Relaxed structures: P-3m1 MgBr2(0001) on R3m MoS2(0001)

9 cells of MgBr2(0001) on 13 of MoS2(0001), with [1-210] along [52-70]; the film is strained by −0.1% and −0.1% in the plane and +0.6% along its normal. The learned potential PET-MAD placed the film on the substrate, for up to three pairs of terminations. DFT then relaxed up to 6 Å on each side of the interface, with the rest of the substrate held and the rest of the film rigid, and the same atoms of each slab alone.

The interface (54 Br, 27 Mg, 52 Mo and 104 S atoms), relaxed in r2SCAN+rVV10:
237
Lattice="-3.1776 11.0074 0 -7.9439 -8.2555 0 0 0 53.76" pbc="T T F"
S -7.946 -4.577 6.616
S -4.768 -4.577 6.616
S -9.535 -1.825 6.616
S -6.357 -1.825 6.616
S -3.18 -1.825 6.616
S -7.946 0.926 6.616
S -4.768 0.926 6.616
S -1.591 0.927 6.616
S -9.535 3.678 6.616
S -6.357 3.678 6.616
S -3.18 3.678 6.616
S -4.768 6.43 6.616
S -3.18 9.182 6.616
Mo -6.358 -5.495 8.17
Mo -7.946 -2.743 8.17
Mo -4.769 -2.743 8.17
Mo -9.535 0.009 8.17
Mo -6.358 0.009 8.17
Mo -3.18 0.009 8.17
Mo -0.003 0.009 8.17
Mo -7.946 2.76 8.17
Mo -4.769 2.76 8.17
Mo -1.591 2.76 8.17
Mo -6.358 5.512 8.17
Mo -3.18 5.512 8.17
Mo -4.769 8.264 8.17
S -7.946 -4.576 9.724
S -4.768 -4.576 9.724
S -9.535 -1.824 9.724
S -6.357 -1.824 9.724
S -3.179 -1.824 9.724
S -7.946 0.928 9.724
S -4.768 0.927 9.724
S -1.591 0.927 9.724
S -9.535 3.679 9.724
S -6.357 3.679 9.724
S -3.179 3.679 9.724
S -4.768 6.431 9.724
S -3.18 9.183 9.724
S -6.355 -5.504 12.759
S -7.944 -2.752 12.759
S -4.766 -2.752 12.759
S -9.533 0 12.759
S -6.355 0 12.759
S -3.178 0 12.759
S 0 0 12.759
S -7.944 2.752 12.759
S -4.766 2.752 12.759
S -1.589 2.752 12.759
S -6.355 5.504 12.759
S -3.178 5.504 12.759
S -4.766 8.255 12.759
Mo -7.944 -6.421 14.313
Mo -6.355 -3.669 14.313
Mo -7.944 -0.917 14.313
Mo -4.766 -0.917 14.313
Mo -1.589 -0.917 14.313
Mo -9.533 1.835 14.313
Mo -6.355 1.835 14.313
Mo -3.178 1.835 14.313
Mo -7.944 4.586 14.313
Mo -4.766 4.586 14.313
Mo -1.589 4.586 14.313
Mo -6.355 7.338 14.313
Mo -3.178 7.338 14.313
S -6.355 -5.504 15.868
S -7.944 -2.752 15.868
S -4.766 -2.752 15.868
S -9.533 0 15.868
S -6.355 0 15.868
S -3.178 0 15.868
S 0 0 15.868
S -7.944 2.752 15.868
S -4.766 2.752 15.868
S -1.589 2.752 15.868
S -6.355 5.504 15.868
S -3.178 5.504 15.868
S -4.766 8.255 15.868
S -7.944 -6.421 18.962
S -6.355 -3.669 18.962
S -7.944 -0.917 18.962
S -4.766 -0.917 18.962
S -1.589 -0.917 18.962
S -9.533 1.835 18.962
S -6.355 1.835 18.962
S -3.178 1.835 18.962
S -7.944 4.586 18.962
S -4.766 4.586 18.962
S -1.589 4.586 18.962
S -6.355 7.338 18.962
S -3.178 7.338 18.962
Mo -7.944 -4.586 20.516
Mo -4.766 -4.586 20.516
Mo -9.533 -1.835 20.516
Mo -6.355 -1.835 20.516
Mo -3.178 -1.835 20.516
Mo -7.944 0.917 20.516
Mo -4.766 0.917 20.516
Mo -1.589 0.917 20.516
Mo -9.533 3.669 20.516
Mo -6.355 3.669 20.516
Mo -3.178 3.669 20.516
Mo -4.766 6.421 20.516
Mo -3.178 9.173 20.516
S -7.944 -6.421 22.071
S -6.355 -3.669 22.071
S -7.944 -0.917 22.071
S -4.766 -0.917 22.071
S -1.589 -0.917 22.071
S -9.533 1.835 22.071
S -6.355 1.835 22.071
S -3.178 1.835 22.071
S -7.944 4.586 22.071
S -4.766 4.586 22.071
S -1.589 4.586 22.071
S -6.355 7.338 22.071
S -3.178 7.338 22.071
S -7.941 -4.587 25.098
S -4.762 -4.587 25.118
S -9.539 -1.836 25.111
S -6.353 -1.836 25.117
S -3.176 -1.847 25.12
S -7.945 0.91 25.123
S -4.769 0.905 25.114
S -1.587 0.902 25.101
S -9.527 3.662 25.111
S -6.36 3.664 25.119
S -3.187 3.662 25.101
S -4.774 6.415 25.12
S -3.178 9.161 25.119
Mo -1.589 2.745 26.642
Mo -6.357 -5.506 26.658
Mo -7.948 -2.756 26.658
Mo -4.768 -2.756 26.675
Mo -9.534 -0.007 26.673
Mo -6.356 -0.006 26.674
Mo -3.174 -0.008 26.663
Mo -11.118 2.746 26.66
Mo -7.944 2.746 26.673
Mo -4.768 2.741 26.663
Mo -6.358 5.496 26.676
Mo -3.182 5.493 26.661
Mo -4.766 8.247 26.677
S -7.955 -4.591 28.197
S -4.776 -4.59 28.226
S -9.541 -1.851 28.216
S -6.365 -1.843 28.225
S -3.174 -1.837 28.23
S -7.946 0.911 28.232
S -4.757 0.908 28.221
S -1.581 0.919 28.201
S -9.536 3.674 28.216
S -6.352 3.657 28.227
S -3.173 3.651 28.202
S -4.766 6.406 28.229
S -3.175 9.172 28.226
Br -4.862 -2.093 31.629
Br -8.556 -1.17 31.639
Br -5.928 1.588 31.635
Br -9.634 2.485 31.639
Br -6.976 5.245 31.63
Br -4.335 8.005 31.628
Br -7.501 -4.853 31.66
Br -2.231 0.665 31.654
Br -3.266 4.347 31.654
Mg -6.973 -2.702 33.143
Mg -4.34 0.05 33.139
Mg -8.04 0.968 33.136
Mg -5.393 3.726 33.139
Mg -9.094 4.63 33.144
Mg -2.741 6.48 33.141
Mg -6.451 7.388 33.129
Mg -3.809 10.137 33.14
Mg -1.685 2.804 33.158
Br -8.04 -6.99 34.649
Br -5.384 -4.232 34.644
Br -9.092 -3.307 34.648
Br -2.748 -1.482 34.642
Br -6.448 -0.559 34.645
Br -10.158 0.355 34.645
Br -3.81 2.195 34.646
Br -7.51 3.107 34.644
Br -4.865 5.867 34.642
Br -7.511 -4.84 37.977
Br -4.863 -2.088 37.977
Br -8.57 -1.171 37.977
Br -2.215 0.664 37.977
Br -5.922 1.581 37.977
Br -9.629 2.499 37.977
Br -3.274 4.333 37.977
Br -6.981 5.25 37.977
Br -4.333 8.002 37.977
Mg -6.981 -2.7 39.477
Mg -4.333 0.052 39.477
Mg -8.04 0.97 39.477
Mg -1.685 2.804 39.477
Mg -5.393 3.722 39.477
Mg -9.1 4.639 39.477
Mg -2.744 6.473 39.477
Mg -6.452 7.391 39.477
Mg -3.804 10.143 39.477
Br -8.04 -6.98 40.976
Br -5.392 -4.228 40.976
Br -9.099 -3.311 40.976
Br -2.744 -1.476 40.976
Br -6.451 -0.559 40.976
Br -10.158 0.358 40.976
Br -3.803 2.193 40.976
Br -7.51 3.11 40.976
Br -4.862 5.862 40.976
Br -7.508 -4.843 44.283
Br -4.86 -2.092 44.283
Br -8.567 -1.174 44.283
Br -2.212 0.66 44.283
Br -5.919 1.578 44.283
Br -9.626 2.495 44.283
Br -3.271 4.329 44.283
Br -6.978 5.247 44.283
Br -4.33 7.998 44.283
Mg -6.98 -2.705 45.783
Mg -4.332 0.046 45.783
Mg -8.039 0.964 45.783
Mg -1.684 2.798 45.783
Mg -5.391 3.716 45.783
Mg -9.098 4.633 45.783
Mg -2.743 6.467 45.783
Mg -6.45 7.385 45.783
Mg -3.802 10.136 45.783
Br -8.037 -6.983 47.289
Br -5.389 -4.231 47.289
Br -9.097 -3.314 47.289
Br -2.741 -1.479 47.289
Br -6.449 -0.562 47.289
Br -10.156 0.355 47.289
Br -3.801 2.19 47.289
Br -7.508 3.107 47.289
Br -4.86 5.859 47.289

The strained slab of P-3m1 MgBr2(0001) alone (54 Br and 27 Mg atoms), relaxed in r2SCAN+rVV10:
81
Lattice="-3.1776 11.0074 0 -7.9439 -8.2555 0 0 0 28.8" pbc="T T F"
Br -7.514 -4.837 6.634
Br -4.866 -2.083 6.632
Br -8.571 -1.166 6.632
Br -2.219 0.666 6.631
Br -5.922 1.586 6.629
Br -9.633 2.501 6.631
Br -3.276 4.338 6.631
Br -6.982 5.253 6.634
Br -4.337 8.006 6.636
Mg -6.985 -2.693 8.138
Mg -4.34 0.059 8.138
Mg -8.043 0.977 8.136
Mg -1.692 2.809 8.137
Mg -5.394 3.726 8.138
Mg -9.103 4.643 8.138
Mg -2.748 6.48 8.138
Mg -6.458 7.397 8.139
Mg -3.808 10.15 8.138
Br -8.043 -6.974 9.636
Br -5.397 -4.226 9.636
Br -9.101 -3.308 9.636
Br -2.747 -1.47 9.636
Br -6.456 -0.555 9.636
Br -10.159 0.364 9.634
Br -3.806 2.195 9.638
Br -7.511 3.115 9.637
Br -4.865 5.866 9.634
Br -7.517 -4.838 12.858
Br -4.869 -2.086 12.858
Br -8.576 -1.169 12.858
Br -2.221 0.666 12.858
Br -5.929 1.583 12.858
Br -9.636 2.5 12.858
Br -3.281 4.335 12.858
Br -6.988 5.252 12.858
Br -4.34 8.004 12.858
Mg -6.988 -2.698 14.358
Mg -4.34 0.054 14.358
Mg -8.047 0.971 14.358
Mg -1.692 2.806 14.358
Mg -5.399 3.723 14.358
Mg -9.106 4.64 14.358
Mg -2.751 6.475 14.358
Mg -6.458 7.392 14.358
Mg -3.81 10.144 14.358
Br -8.047 -6.978 15.858
Br -5.399 -4.227 15.858
Br -9.106 -3.309 15.858
Br -2.751 -1.475 15.858
Br -6.458 -0.557 15.858
Br -10.165 0.36 15.858
Br -3.81 2.194 15.858
Br -7.517 3.112 15.858
Br -4.869 5.864 15.858
Br -7.514 -4.842 19.165
Br -4.866 -2.09 19.165
Br -8.573 -1.173 19.165
Br -2.218 0.662 19.165
Br -5.926 1.579 19.165
Br -9.633 2.496 19.165
Br -3.278 4.331 19.165
Br -6.985 5.248 19.165
Br -4.337 8 19.165
Mg -6.986 -2.704 20.665
Mg -4.338 0.048 20.665
Mg -8.045 0.965 20.665
Mg -1.69 2.8 20.665
Mg -5.397 3.717 20.665
Mg -9.105 4.634 20.665
Mg -2.749 6.469 20.665
Mg -6.457 7.386 20.665
Mg -3.809 10.138 20.665
Br -8.044 -6.981 22.171
Br -5.396 -4.229 22.171
Br -9.103 -3.312 22.171
Br -2.748 -1.478 22.171
Br -6.455 -0.56 22.171
Br -10.162 0.357 22.171
Br -3.807 2.192 22.171
Br -7.514 3.109 22.171
Br -4.866 5.861 22.171
